Relaxed point defects in Ba2MgH2Se2 (I4/mmm)

Each is one defect in a periodic cell, named by the atoms that it adds and removes. Nearby atoms may have rearranged, and its site needn't be the most stable one. Unless it was free, the lattice is the bulk crystal's, which may come from another functional.

K in place of one Ba atom (Ba13H14KMg7Se14, charge -1), relaxed in r2SCAN:
49
Lattice="9.0778 -4.5389 0 2.2695 6.8084 -8.0469 2.2695 6.8084 8.0469" pbc="T T T"
Ba 4.54 4.542 -5.853
Ba 9.087 4.535 -5.855
Se 6.818 2.275 -5.457
Se 2.272 6.806 -5.533
Se 6.808 6.803 -5.458
Se 9.083 -0.003 -2.59
Se 4.555 4.528 -2.581
Se 9.076 4.562 -2.579
Se 4.551 9.097 -2.592
K 2.278 6.813 -2.309
Ba 2.284 2.311 -2.174
Ba 6.852 2.278 -2.166
Ba 6.77 6.806 -2.168
Ba 11.349 6.778 -2.171
H 9.045 -2.264 -0.025
H 2.319 0.009 -0.039
Mg 4.547 0.015 -0.011
H 6.774 -0.023 0.007
Mg 9.105 -0.011 -0.021
H 4.574 2.23 0.019
H 8.946 2.272 0.049
H 6.813 4.547 0.032
Mg 9.083 4.509 -0.012
Mg 4.539 4.569 -0.014
H 9.056 6.852 0.014
Mg 4.505 9.085 -0.024
H 6.862 9.096 0.007
Mg 9.075 9.059 -0.009
H 11.316 9.073 -0.041
H 4.568 11.35 -0.022
H 2.276 4.393 0.053
H 11.353 4.678 0.051
H 4.664 6.816 0.05
Ba 6.813 2.268 2.142
Ba 2.271 6.808 2.138
Ba 6.817 6.811 2.145
Ba 2.268 2.267 2.18
Ba 11.354 6.81 2.178
Se 9.078 -0.001 2.58
Se 4.541 4.541 2.585
Se 9.08 4.531 2.587
Se 4.544 9.07 2.577
Se 6.809 2.267 5.439
Se 2.278 6.818 5.436
Se 6.821 6.823 5.438
Ba 4.544 4.539 5.881
Ba 9.082 4.547 5.879
Mg 11.34 2.267 8.019
H 6.811 4.545 8.033

K in place of one Ba atom (Ba13H14KMg7Se14, charge +1), loosely relaxed in r2SCAN:
49
Lattice="9.0778 -4.5389 0 2.2695 6.8084 -8.0469 2.2695 6.8084 8.0469" pbc="T T T"
Ba 4.526 4.534 -5.888
Ba 9.011 4.433 -5.72
Se 11.309 2.206 -5.561
Se 6.758 2.228 -5.421
Se 6.811 6.699 -5.399
Se 4.524 9.088 -2.569
K 2.297 6.829 -2.514
Se 9.093 -0.047 -2.363
Se 9.029 4.434 -2.44
Se 4.438 4.503 -2.41
Ba 2.303 2.163 -2.194
Ba 6.722 2.214 -2.221
Ba 11.315 6.726 -2.225
Ba 6.757 6.805 -2.201
H 10.914 1.441 -0.146
H 10.387 1.992 -0.149
H 8.592 -2.532 -0.017
Mg 8.504 -0.624 -0.023
H 6.604 -0.543 0.007
Mg 4.56 -0.051 -0.002
H 2.497 0.098 -0.01
H 5.04 1.863 0.002
Mg 4.967 4.939 -0.006
H 6.883 4.923 0.033
Mg 9.139 5.047 0.009
H 8.854 6.975 0.032
H 11.252 8.827 -0.031
Mg 13.314 8.957 -0.01
Mg 8.993 9.076 0.002
Mg 4.701 9.182 -0.001
H 6.804 9.206 0.018
H 8.965 11.193 -0.012
H 4.685 11.318 -0.015
H 11.153 5.173 0.054
H 4.888 6.934 0.058
Ba 6.69 2.201 2.227
Ba 6.791 6.819 2.199
Se 9.123 -0.012 2.318
Ba 2.27 2.101 2.286
Ba 11.316 6.78 2.286
Se 4.423 4.484 2.415
Ba 2.316 6.857 2.402
Se 9.009 4.424 2.48
Se 4.531 9.096 2.604
Se 6.755 2.203 5.421
Se 6.802 6.711 5.394
Se 11.324 2.215 5.504
Ba 8.97 4.43 5.788
Ba 4.533 4.508 5.942

K in place of one Ba atom (Ba13H14KMg7Se14, atomic moments summing to 0.2 μB), loosely relaxed in r2SCAN:
49
Lattice="9.0778 -4.5389 0 2.2695 6.8084 -8.0469 2.2695 6.8084 8.0469" pbc="T T T"
Ba 4.533 4.543 -5.856
Ba 9.028 4.457 -5.773
Se 11.332 2.232 -5.537
Se 6.773 2.239 -5.437
Se 6.812 6.739 -5.421
Se 4.525 9.087 -2.566
Se 9.056 -0.068 -2.465
Se 4.502 4.505 -2.499
Se 9.051 4.505 -2.506
K 2.269 6.799 -2.379
Ba 2.295 2.225 -2.216
Ba 6.79 2.245 -2.214
Ba 6.757 6.797 -2.189
Ba 11.329 6.758 -2.245
H 10.675 1.143 -0.079
H 10.091 1.716 -0.071
H 8.668 -2.436 -0.016
Mg 8.668 -0.475 -0.017
H 6.694 -0.386 0.015
Mg 4.56 -0.002 -0.001
H 2.447 0.079 -0.022
H 4.907 1.993 0.014
Mg 4.836 4.819 -0.002
H 6.816 4.785 0.034
Mg 9.14 4.917 0.003
H 11.202 5.082 0.046
H 8.874 6.907 0.025
H 11.289 8.868 -0.032
Mg 13.415 9.002 -0.015
Mg 9.005 9.066 0.001
Mg 4.677 9.199 -0.013
H 6.817 9.2 0.017
H 9.014 11.222 -0.011
H 4.698 11.342 -0.017
H 4.844 6.86 0.056
Ba 6.754 2.228 2.219
Ba 6.798 6.811 2.19
Ba 2.281 2.178 2.262
Ba 2.283 6.81 2.255
Ba 11.327 6.804 2.281
Se 9.075 -0.044 2.446
Se 4.502 4.503 2.522
Se 9.04 4.485 2.532
Se 4.523 9.085 2.572
Se 6.764 2.22 5.44
Se 6.82 6.758 5.421
Se 2.261 6.776 5.467
Ba 9.009 4.457 5.814
Ba 4.536 4.53 5.898
